Relaxed crystal structures

Bi2Sn2Te2S3 (P-3m1), relaxed in HSE06+D3:
{"group": "P-3m1", "cell": {"a": 4.135, "c": 16.369}, "sites": [["Bi", "2c", 0, 0, 0.3032], ["Sn", "2d", "1/3", "2/3", 0.0988], ["Te", "2d", "1/3", "2/3", 0.4125], ["S", "1a", 0, 0, 0], ["S", "2d", "1/3", "2/3", 0.8047]]}

Li6TeS2 (P-3m1), relaxed in HSE06+D3:
{"group": "P-3m1", "cell": {"a": 4.098, "c": 10.012}, "sites": [["Te", "1a", 0, 0, 0], ["Li", "2c", 0, 0, 0.2716], ["Li", "2d", "1/3", "2/3", 0.1072], ["S", "2d", "1/3", "2/3", 0.3442], ["Li", "2d", "1/3", "2/3", 0.5817]]}

Li2Mg4Si2Te (P-3m1), relaxed in HSE06+D3:
{"group": "P-3m1", "cell": {"a": 4.404, "c": 10.936}, "sites": [["Te", "1a", 0, 0, 0], ["Mg", "2c", 0, 0, 0.262], ["Li", "2d", "1/3", "2/3", 0.0941], ["Si", "2d", "1/3", "2/3", 0.3334], ["Mg", "2d", "1/3", "2/3", 0.5803]]}

Sn2Sb2Te2S3 (P-3m1), relaxed in HSE06+D3:
{"group": "P-3m1", "cell": {"a": 4.073, "c": 16.135}, "sites": [["Sb", "2c", 0, 0, 0.3047], ["Sn", "2d", "1/3", "2/3", 0.1016], ["Te", "2d", "1/3", "2/3", 0.4125], ["S", "1a", 0, 0, 0], ["S", "2d", "1/3", "2/3", 0.7992]]}

Ge2Sb2Te2S3 (P-3m1), relaxed in HSE06+D3:
{"group": "P-3m1", "cell": {"a": 3.951, "c": 15.697}, "sites": [["Sb", "2c", 0, 0, 0.2941], ["Ge", "2d", "1/3", "2/3", 0.0927], ["Te", "2d", "1/3", "2/3", 0.4086], ["S", "1a", 0, 0, 0], ["S", "2d", "1/3", "2/3", 0.8154]]}

Ge2Sb2TeSe2S2 (P-3m1), relaxed in HSE06+D3:
{"group": "P-3m1", "cell": {"a": 3.945, "c": 15.689}, "sites": [["Sb", "2c", 0, 0, 0.3339], ["Ge", "2d", "1/3", "2/3", 0.1146], ["S", "2d", "1/3", "2/3", 0.4191], ["Te", "1a", 0, 0, 0], ["Se", "2d", "1/3", "2/3", 0.7865]]}

Bi2Sn2TeS4 (P-3m1), relaxed in HSE06+D3:
{"group": "P-3m1", "cell": {"a": 4.077, "c": 15.951}, "sites": [["Bi", "2c", 0, 0, 0.3378], ["Sn", "2d", "1/3", "2/3", 0.1244], ["S", "2d", "1/3", "2/3", 0.4218], ["Te", "1a", 0, 0, 0], ["S", "2d", "1/3", "2/3", 0.7761]]}

Mg2As2Te2S3 (P-3m1), relaxed in r2SCAN+rVV10:
{"group": "P-3m1", "cell": {"a": 3.816, "c": 15.874}, "sites": [["As", "2c", 0, 0, 0.2876], ["Mg", "2d", "1/3", "2/3", 0.0926], ["Te", "2d", "1/3", "2/3", 0.3909], ["S", "1a", 0, 0, 0], ["S", "2d", "1/3", "2/3", 0.8176]]}

Mg2As2Te2S3 (P-3m1), relaxed in HSE06+D3:
{"group": "P-3m1", "cell": {"a": 3.757, "c": 15.321}, "sites": [["As", "2c", 0, 0, 0.292], ["Mg", "2d", "1/3", "2/3", 0.0943], ["Te", "2d", "1/3", "2/3", 0.3984], ["S", "1a", 0, 0, 0], ["S", "2d", "1/3", "2/3", 0.8135]]}

Ca2Sb2Te2S3 (P-3m1), relaxed in r2SCAN+rVV10:
{"group": "P-3m1", "cell": {"a": 4.1, "c": 16.71}, "sites": [["Sb", "2c", 0, 0, 0.2971], ["Ca", "2d", "1/3", "2/3", 0.0965], ["Te", "2d", "1/3", "2/3", 0.4023], ["S", "1a", 0, 0, 0], ["S", "2d", "1/3", "2/3", 0.8088]]}

Ca2Sb2Te2S3 (P-3m1), relaxed in HSE06+D3:
{"group": "P-3m1", "cell": {"a": 4.04, "c": 16.178}, "sites": [["Sb", "2c", 0, 0, 0.3025], ["Ca", "2d", "1/3", "2/3", 0.0985], ["Te", "2d", "1/3", "2/3", 0.4105], ["S", "1a", 0, 0, 0], ["S", "2d", "1/3", "2/3", 0.8044]]}

Ca2Bi2Te2S3 (P-3m1), relaxed in r2SCAN+rVV10:
{"group": "P-3m1", "cell": {"a": 4.151, "c": 16.886}, "sites": [["Bi", "2c", 0, 0, 0.2961], ["Ca", "2d", "1/3", "2/3", 0.0946], ["Te", "2d", "1/3", "2/3", 0.4036], ["S", "1a", 0, 0, 0], ["S", "2d", "1/3", "2/3", 0.8129]]}

Ge2Sb2TeSe4 (P-3m1), relaxed in HSE06+D3:
{"group": "P-3m1", "cell": {"a": 3.995, "c": 15.883}, "sites": [["Sb", "2c", 0, 0, 0.3245], ["Ge", "2d", "1/3", "2/3", 0.1116], ["Se", "2d", "1/3", "2/3", 0.4197], ["Te", "1a", 0, 0, 0], ["Se", "2d", "1/3", "2/3", 0.7923]]}

Ge2As2TeSe4 (P-3m1), relaxed in HSE06+D3:
{"group": "P-3m1", "cell": {"a": 3.849, "c": 15.532}, "sites": [["As", "2c", 0, 0, 0.329], ["Ge", "2d", "1/3", "2/3", 0.1179], ["Se", "2d", "1/3", "2/3", 0.4166], ["Te", "1a", 0, 0, 0], ["Se", "2d", "1/3", "2/3", 0.7806]]}
